Relaxed structures from a DFT study of one Ni atom on free-standing monolayer 1H-MoS2 with Nb in place of one Mo

They can include metastable forms and reference structures, such as a clean host or a free molecule. Learned potentials proposed many of the starting structures, and made any amorphous part.

A slab (Mo26NbNiS54, net moment 1 μB), relaxed in r2SCAN+rVV10:
82
Lattice="14.2758 8.2421 0 -14.2758 8.2421 0 0 0 17" pbc="T T F"
S -3.179 1.838 6.422
S 3.177 1.838 6.421
S -0.001 1.867 6.423
S -7.933 4.58 6.407
S -4.76 4.58 6.41
S -1.591 4.578 6.422
S 1.589 4.578 6.422
S 4.757 4.58 6.41
S 7.931 4.58 6.407
S -12.654 7.307 6.413
S -9.506 7.328 6.412
S -6.339 7.325 6.403
S -3.169 7.328 6.408
S -0.001 7.321 6.416
S 3.167 7.329 6.408
S 6.337 7.325 6.403
S 9.503 7.328 6.412
S 12.651 7.307 6.413
S -7.929 10.077 6.408
S -4.759 10.073 6.405
S -1.583 10.074 6.416
S 1.581 10.074 6.416
S 4.757 10.073 6.405
S 7.927 10.077 6.408
S -3.175 12.814 6.417
S -0.001 12.823 6.433
S 3.172 12.814 6.417
Mo -4.769 2.752 7.972
Mo -1.616 2.754 7.99
Mo 1.614 2.754 7.99
Mo 4.767 2.752 7.972
Mo -9.512 5.493 7.969
Mo -6.346 5.496 7.963
Mo -3.178 5.504 7.969
Mo -0.001 5.494 7.977
Mo 3.176 5.503 7.969
Mo 6.343 5.496 7.963
Mo 9.51 5.493 7.969
Mo -7.917 8.242 7.963
Mo -4.758 8.242 7.962
Mo -1.587 8.241 7.97
Mo 1.585 8.241 7.97
Mo 4.755 8.242 7.962
Mo 7.915 8.242 7.963
Mo -11.069 8.258 7.979
Mo 11.066 8.257 7.979
Mo -6.343 10.99 7.963
Mo -3.179 10.981 7.969
Mo -0.001 10.986 7.98
Mo 3.177 10.981 7.969
Mo 6.341 10.99 7.963
Mo -1.598 13.714 7.99
Mo 1.596 13.715 7.99
Nb -0.001 16.477 7.956
S -7.928 4.577 9.522
S -4.767 4.587 9.524
S -1.603 4.598 9.532
S 1.601 4.598 9.532
S 4.765 4.587 9.524
S 7.925 4.577 9.521
S -9.485 7.326 9.526
S -6.338 7.326 9.52
S -3.176 7.332 9.525
S -0.001 7.328 9.528
S 3.174 7.332 9.525
S 6.335 7.325 9.52
S 9.483 7.326 9.526
S -11.078 10.081 9.538
S -7.92 10.074 9.522
S -4.764 10.068 9.522
S -1.592 10.068 9.529
S 1.589 10.068 9.529
S 4.762 10.068 9.522
S 7.918 10.074 9.522
S 11.076 10.08 9.538
S -3.193 12.799 9.531
S -0.001 12.811 9.54
S 3.191 12.8 9.531
S -0.001 1.923 9.615
S -12.588 7.291 9.589
S 12.586 7.291 9.588
Ni -0.001 16.463 10.597

A slab (Mo26NbNiS54, net moment 1 μB), relaxed in r2SCAN+rVV10:
82
Lattice="14.2758 8.2421 0 -14.2758 8.2421 0 0 0 17" pbc="T T F"
S -3.171 1.829 6.44
S 3.163 1.837 6.421
S -0.003 1.874 6.421
S -7.923 4.58 6.404
S -4.754 4.577 6.42
S -1.588 4.587 6.433
S 1.593 4.592 6.409
S 4.755 4.58 6.401
S -12.66 7.308 6.391
S -9.513 7.326 6.404
S -6.345 7.319 6.403
S -3.176 7.323 6.407
S 0.003 7.331 6.402
S 3.177 7.332 6.396
S 6.346 7.326 6.395
S 9.507 7.32 6.402
S -7.938 10.069 6.399
S -4.767 10.066 6.393
S -1.589 10.07 6.395
S 1.59 10.078 6.392
S 4.768 10.075 6.394
S 7.939 10.078 6.41
S -6.353 12.815 6.393
S -3.182 12.807 6.395
S -0.002 12.82 6.4
S 3.183 12.816 6.395
S -1.625 15.544 6.389
Mo 3.181 10.987 7.95
Mo -4.766 2.752 7.982
Mo -1.595 2.765 7.971
Mo 1.599 2.791 7.986
Mo 4.761 2.751 7.96
Mo -9.512 5.492 7.958
Mo -6.344 5.495 7.97
Mo -3.182 5.508 7.981
Mo 0.019 5.514 7.973
Mo 3.179 5.509 7.963
Mo 6.343 5.494 7.953
Mo -11.088 8.241 7.968
Mo -7.928 8.239 7.959
Mo -4.764 8.243 7.958
Mo -1.587 8.245 7.958
Mo 4.763 8.246 7.952
Mo 7.924 8.237 7.959
Mo 11.079 8.219 7.977
Mo 1.593 8.253 7.952
Mo -6.351 10.984 7.951
Mo -3.182 10.98 7.951
Mo 0 10.987 7.95
Mo 6.345 10.989 7.959
Mo -4.769 13.723 7.953
Mo -1.601 13.713 7.96
Mo 1.598 13.716 7.956
Nb -0.012 16.458 7.975
S -4.766 4.585 9.535
S 1.606 4.614 9.535
S 4.766 4.584 9.515
S -9.506 7.321 9.519
S -6.346 7.33 9.519
S 3.18 7.343 9.512
S 6.34 7.323 9.512
S 9.49 7.298 9.519
S -3.18 7.35 9.521
S 0.013 7.356 9.516
S -11.087 10.076 9.52
S -7.929 10.072 9.513
S -4.767 10.074 9.511
S -1.588 10.077 9.509
S 1.591 10.081 9.507
S 4.76 10.073 9.511
S 7.914 10.068 9.521
S -6.353 12.812 9.509
S -3.187 12.8 9.512
S 0.001 12.81 9.508
S 3.182 12.808 9.513
S 6.342 12.819 9.519
S -1.629 15.523 9.546
S 1.627 15.53 9.538
S 0.033 1.845 9.573
S -1.572 4.675 9.573
S 11.046 10.02 9.571
Ni -1.627 2.788 10.611

A slab (Mo26NbNiS54, net moment 1 μB), relaxed in r2SCAN+rVV10:
82
Lattice="14.2758 8.2421 0 -14.2758 8.2421 0 0 0 17" pbc="T T F"
S 3.177 7.335 6.547
S -4.764 10.065 6.547
S 3.167 1.83 6.585
S -7.937 4.581 6.563
S -4.762 4.573 6.584
S -1.589 4.555 6.613
S 1.588 4.588 6.575
S 4.764 4.583 6.554
S 7.938 4.585 6.561
S -12.686 7.324 6.617
S -9.524 7.329 6.571
S -6.349 7.322 6.552
S -3.173 7.311 6.562
S -0.002 7.316 6.561
S 6.357 7.333 6.562
S 9.535 7.34 6.614
S -7.933 10.074 6.552
S -1.588 10.066 6.554
S 1.585 10.074 6.552
S 4.76 10.079 6.553
S 7.934 10.079 6.584
S -3.18 12.815 6.576
S -0.002 12.826 6.585
S 3.166 12.825 6.571
S -3.165 1.826 6.683
S -0.013 1.859 6.656
S 12.659 7.323 6.657
Mo 4.77 2.754 8.117
Mo -9.517 5.494 8.125
Mo -6.355 5.503 8.122
Mo -3.179 5.503 8.143
Mo 0.003 5.508 8.14
Mo 3.185 5.515 8.113
Mo 6.346 5.497 8.114
Mo -7.926 8.243 8.113
Mo -4.764 8.238 8.109
Mo -1.588 8.239 8.114
Mo 1.589 8.244 8.108
Mo 4.759 8.248 8.109
Mo 7.92 8.243 8.144
Mo -6.346 10.986 8.108
Mo -3.184 10.968 8.113
Mo 0 10.976 8.117
Mo 3.174 10.984 8.113
Mo 6.332 10.993 8.123
Mo -4.769 13.727 8.14
Mo -4.8 2.771 8.166
Mo -1.591 2.786 8.226
Mo 1.624 2.787 8.155
Nb -14.27 8.238 8.244
Mo -11.08 8.245 8.152
Mo 11.067 8.226 8.226
Mo -1.602 13.683 8.156
Mo 1.595 13.714 8.152
S -7.938 4.582 9.68
S -4.787 4.619 9.699
S -1.59 4.638 9.73
S 1.622 4.634 9.691
S 4.766 4.589 9.669
S -9.489 7.323 9.686
S -6.347 7.336 9.672
S -3.179 7.344 9.678
S 0.005 7.347 9.677
S 3.177 7.342 9.667
S 6.325 7.322 9.678
S 9.462 7.299 9.731
S -11.058 10.089 9.694
S -7.922 10.075 9.668
S -4.77 10.061 9.667
S -1.591 10.061 9.669
S 1.589 10.065 9.668
S 4.749 10.07 9.672
S 7.881 10.077 9.699
S -6.361 12.806 9.677
S -3.203 12.761 9.691
S 0.009 12.773 9.694
S 3.189 12.798 9.687
S -3.278 1.891 9.786
S 0.132 1.969 9.835
S -12.617 7.284 9.753
S -1.641 15.384 9.837
Ni -1.556 0.897 10.453

A slab (Mo26NbNiS54, net moment 1 μB), relaxed in r2SCAN+rVV10:
82
Lattice="14.2758 8.2421 0 -14.2758 8.2421 0 0 0 17" pbc="T T F"
S -6.336 7.327 6.547
S 6.333 7.327 6.547
S -3.17 1.829 6.585
S -0.002 1.837 6.616
S 3.167 1.829 6.585
S -4.76 4.578 6.552
S -1.587 4.573 6.571
S 1.584 4.573 6.571
S 4.756 4.579 6.552
S 7.938 4.583 6.56
S -9.51 7.324 6.575
S -3.168 7.325 6.552
S -0.002 7.321 6.563
S 3.165 7.326 6.552
S 9.507 7.324 6.575
S -7.926 10.077 6.554
S -4.747 10.082 6.562
S -1.582 10.075 6.583
S 1.578 10.075 6.584
S 4.744 10.081 6.562
S 7.923 10.077 6.554
S -3.153 12.831 6.613
S 3.15 12.831 6.613
S 6.334 12.825 6.561
S -0.002 12.831 6.682
S -1.606 15.545 6.656
S 1.602 15.544 6.656
Mo -4.772 2.755 8.117
Mo 4.769 2.755 8.117
Mo -9.505 5.492 8.14
Mo -6.343 5.497 8.107
Mo -3.177 5.5 8.113
Mo -0.002 5.497 8.124
Mo 3.174 5.5 8.113
Mo 6.34 5.497 8.107
Mo 9.502 5.492 8.14
Mo -7.908 8.244 8.112
Mo -4.754 8.24 8.108
Mo -1.591 8.23 8.122
Mo 1.588 8.23 8.123
Mo 4.751 8.24 8.109
Mo 7.905 8.244 8.112
Mo -6.343 10.991 8.113
Mo -3.179 10.981 8.143
Mo 3.175 10.981 8.143
Mo 6.34 10.99 8.114
Nb -0.002 0.009 8.243
Mo -1.602 2.767 8.152
Mo 1.599 2.767 8.152
Mo -11.051 8.256 8.155
Mo 11.048 8.256 8.155
Mo -0.002 10.943 8.166
Mo -1.619 13.715 8.225
Mo 1.616 13.714 8.225
S -3.21 1.864 9.694
S 3.207 1.865 9.694
S -7.912 4.574 9.677
S -4.766 4.587 9.668
S -1.599 4.606 9.686
S 1.596 4.605 9.686
S 4.763 4.587 9.668
S 7.909 4.574 9.677
S -9.453 7.331 9.691
S -6.33 7.324 9.667
S -3.181 7.321 9.672
S -0.002 7.32 9.68
S 3.178 7.321 9.672
S 6.327 7.324 9.667
S 9.449 7.331 9.691
S -1.609 10.03 9.698
S 1.606 10.03 9.698
S -7.92 10.076 9.669
S -4.773 10.06 9.678
S 4.77 10.06 9.678
S 7.917 10.076 9.669
S -3.224 12.788 9.73
S 3.221 12.788 9.73
S -0.002 1.916 9.752
S -12.505 7.372 9.836
S 12.503 7.373 9.835
S -0.002 12.702 9.784
Ni -0.001 14.689 10.453

A slab (Mo26NbNiS54, net moment 1 μB), relaxed in r2SCAN+rVV10:
82
Lattice="14.2758 8.2421 0 -14.2758 8.2421 0 0 0 17" pbc="T T F"
S 3.181 1.837 6.527
S 0.003 1.867 6.524
S -4.755 4.56 6.525
S -1.59 4.573 6.524
S 1.595 4.591 6.513
S 4.773 4.586 6.532
S -12.658 7.312 6.524
S -9.503 7.329 6.513
S -6.34 7.319 6.511
S -3.173 7.321 6.514
S -0.002 7.328 6.51
S 3.168 7.335 6.511
S 6.341 7.323 6.54
S -7.918 10.083 6.532
S -4.764 10.073 6.54
S -1.592 10.078 6.539
S 1.571 10.087 6.525
S 4.753 10.077 6.514
S 7.931 10.067 6.539
S 3.165 12.822 6.524
S 6.344 12.819 6.51
S 7.96 4.597 6.595
S 9.517 7.31 6.637
S 12.644 7.301 6.62
S 11.103 10.036 6.585
S -3.188 12.83 6.636
S -0.034 12.84 6.585
Nb 0.043 0.026 8.124
Mo -1.592 2.767 8.106
Mo 1.604 2.776 8.082
Mo 4.764 2.751 8.084
Mo -9.51 5.495 8.07
Mo -6.344 5.489 8.07
Mo -3.173 5.495 8.076
Mo 0.003 5.501 8.07
Mo 3.173 5.509 8.074
Mo 6.335 5.499 8.111
Mo -11.07 8.244 8.082
Mo -7.919 8.236 8.074
Mo -4.761 8.226 8.077
Mo -1.585 8.23 8.075
Mo 1.581 8.247 8.07
Mo 4.743 8.249 8.077
Mo 7.887 8.259 8.115
Mo -3.18 10.943 8.115
Mo -6.347 10.98 8.111
Mo -0.003 10.985 8.104
Mo 3.172 10.989 8.076
Mo 6.334 10.997 8.075
Mo 9.512 10.99 8.104
Mo 1.6 13.722 8.106
Mo 9.502 5.487 8.207
Mo 11.081 8.253 8.191
Mo -1.588 13.713 8.191
S 3.182 1.837 9.635
S -7.932 4.584 9.628
S -4.762 4.591 9.639
S -1.584 4.606 9.64
S 1.594 4.604 9.633
S 4.739 4.579 9.645
S -9.492 7.321 9.633
S -6.344 7.31 9.63
S -3.172 7.316 9.633
S 0.004 7.324 9.628
S 3.158 7.336 9.63
S -7.941 10.057 9.645
S 1.595 10.065 9.639
S 4.75 10.08 9.633
S 3.197 12.81 9.64
S -3.172 1.879 9.689
S 0.026 1.913 9.675
S 7.885 4.553 9.696
S -12.607 7.309 9.675
S 6.29 7.337 9.658
S -4.777 10.022 9.658
S -1.573 10.027 9.653
S 7.897 10.11 9.653
S 0.041 12.799 9.689
S 9.37 7.416 9.783
S 12.753 7.363 9.764
S -3.169 12.65 9.783
Ni 11.052 6.381 10.49

A slab (Mo26NbNiS54, net moment 1 μB), relaxed in r2SCAN+rVV10:
82
Lattice="14.2758 8.2421 0 -14.2758 8.2421 0 0 0 17" pbc="T T F"
Ni 11.067 6.393 6.512
S 9.385 7.43 7.211
S 12.771 7.375 7.232
S -3.148 12.659 7.213
S -3.153 1.891 7.307
S 0.045 1.923 7.322
S 7.903 4.563 7.3
S -12.587 7.32 7.322
S 6.308 7.348 7.339
S -4.757 10.032 7.339
S -1.553 10.037 7.344
S 7.914 10.121 7.344
S 0.06 12.809 7.308
S 3.2 1.848 7.362
S -7.914 4.595 7.37
S -4.744 4.603 7.359
S -1.565 4.618 7.358
S 1.612 4.615 7.365
S 4.757 4.59 7.352
S -9.473 7.332 7.365
S -6.326 7.321 7.367
S -3.153 7.327 7.365
S 0.022 7.334 7.37
S 3.177 7.347 7.368
S -7.923 10.068 7.352
S 1.614 10.076 7.359
S 4.768 10.091 7.366
S 3.215 12.821 7.358
Mo 9.521 5.498 8.787
Mo 11.1 8.264 8.803
Mo -1.569 13.724 8.806
Nb 0.063 0.036 8.872
Mo -4.745 2.759 8.892
Mo -1.573 2.778 8.891
Mo 1.623 2.787 8.915
Mo 4.782 2.762 8.913
Mo -9.492 5.506 8.928
Mo -6.326 5.5 8.928
Mo -3.155 5.506 8.922
Mo 0.022 5.512 8.928
Mo 3.192 5.52 8.924
Mo 6.354 5.51 8.885
Mo -7.9 8.247 8.924
Mo -4.742 8.236 8.92
Mo -1.566 8.241 8.923
Mo -11.051 8.255 8.915
Mo 1.599 8.257 8.928
Mo 4.761 8.26 8.921
Mo 7.905 8.27 8.881
Mo -6.328 10.991 8.885
Mo -3.161 10.954 8.882
Mo 0.016 10.996 8.893
Mo 3.191 11 8.923
Mo 6.353 11.008 8.923
Mo 1.618 13.733 8.892
S 7.98 4.608 10.4
S 9.536 7.32 10.358
S 12.663 7.312 10.376
S 11.121 10.046 10.411
S -3.169 12.84 10.359
S -0.016 12.851 10.413
S 3.2 1.848 10.47
S 0.021 1.877 10.473
S -7.913 4.588 10.488
S -4.736 4.57 10.473
S -1.571 4.583 10.473
S 1.614 4.602 10.484
S 4.792 4.597 10.466
S -12.639 7.323 10.474
S -9.484 7.34 10.485
S -6.321 7.33 10.486
S -3.155 7.332 10.484
S 0.016 7.338 10.488
S 3.187 7.346 10.487
S 6.361 7.334 10.457
S -7.899 10.095 10.465
S -4.745 10.085 10.457
S -1.573 10.089 10.458
S 1.589 10.098 10.474
S 4.771 10.087 10.484
S 7.95 10.078 10.458
S 3.183 12.833 10.474

A slab (Mo26NbNiS54, net moment 1 μB), relaxed in r2SCAN+rVV10:
82
Lattice="14.2758 8.2421 0 -14.2758 8.2421 0 0 0 17" pbc="T T F"
S -12.375 7.148 6.844
S -9.246 7.177 6.849
S 4.672 4.522 6.949
S -4.763 4.595 6.939
S 7.854 4.557 6.942
S -1.656 4.698 6.912
S 1.509 4.712 6.872
S -6.258 7.32 6.933
S 3.119 7.338 6.938
S 6.249 7.273 6.932
S 9.349 7.282 6.902
S -3.174 7.396 6.929
S -0.044 7.402 6.936
S 4.745 10.027 6.932
S 7.881 10.024 6.936
S -7.972 10.052 6.949
S -4.783 10.111 6.939
S -1.608 10.141 6.941
S 1.56 10.096 6.939
S 3.263 12.74 6.944
S 6.422 12.736 6.929
S -3.228 12.855 6.937
S -0.157 1.93 6.957
S 12.544 7.375 7.01
S -11.243 9.961 7.02
S 10.976 10.111 6.953
S 0.002 12.881 6.958
Mo -1.748 2.941 8.5
Mo 1.473 3.034 8.5
Mo -6.311 5.484 8.498
Mo 3.1 5.515 8.499
Mo 6.256 5.455 8.499
Mo 9.427 5.492 8.499
Mo -3.199 5.577 8.499
Mo -0.061 5.584 8.499
Mo -10.682 7.95 8.499
Mo -7.824 8.195 8.499
Mo 4.705 8.215 8.498
Mo 7.819 8.186 8.499
Mo 10.822 8.216 8.499
Mo -4.734 8.282 8.498
Mo -1.611 8.315 8.499
Mo 1.547 8.275 8.498
Nb -13.017 8.723 8.501
Ni 13.236 8.74 8.501
Mo -9.587 10.933 8.499
Mo 3.187 10.943 8.498
Mo 6.336 10.928 8.498
Mo -6.392 10.981 8.499
Mo -3.207 11.036 8.499
Mo -0.013 11.036 8.499
Mo 9.435 11 8.499
Mo 4.893 13.645 8.499
Mo -1.645 13.734 8.499
Mo 1.701 13.655 8.499
S -0.157 1.932 10.044
S 4.672 4.523 10.049
S 12.542 7.374 9.991
S -11.243 9.962 9.979
S -7.971 10.052 10.049
S 10.975 10.111 10.046
S 0.002 12.881 10.04
S -4.763 4.595 10.059
S 7.854 4.557 10.055
S -1.657 4.699 10.086
S 1.509 4.713 10.126
S -9.245 7.177 10.149
S -6.258 7.32 10.064
S 3.12 7.338 10.059
S 6.249 7.273 10.065
S 9.348 7.282 10.096
S -3.174 7.397 10.068
S -0.044 7.403 10.062
S 4.745 10.027 10.064
S 7.88 10.024 10.061
S -4.783 10.111 10.058
S -1.608 10.141 10.056
S 1.561 10.096 10.058
S 3.263 12.739 10.053
S 6.422 12.736 10.067
S -3.228 12.854 10.061
S -12.373 7.146 10.156
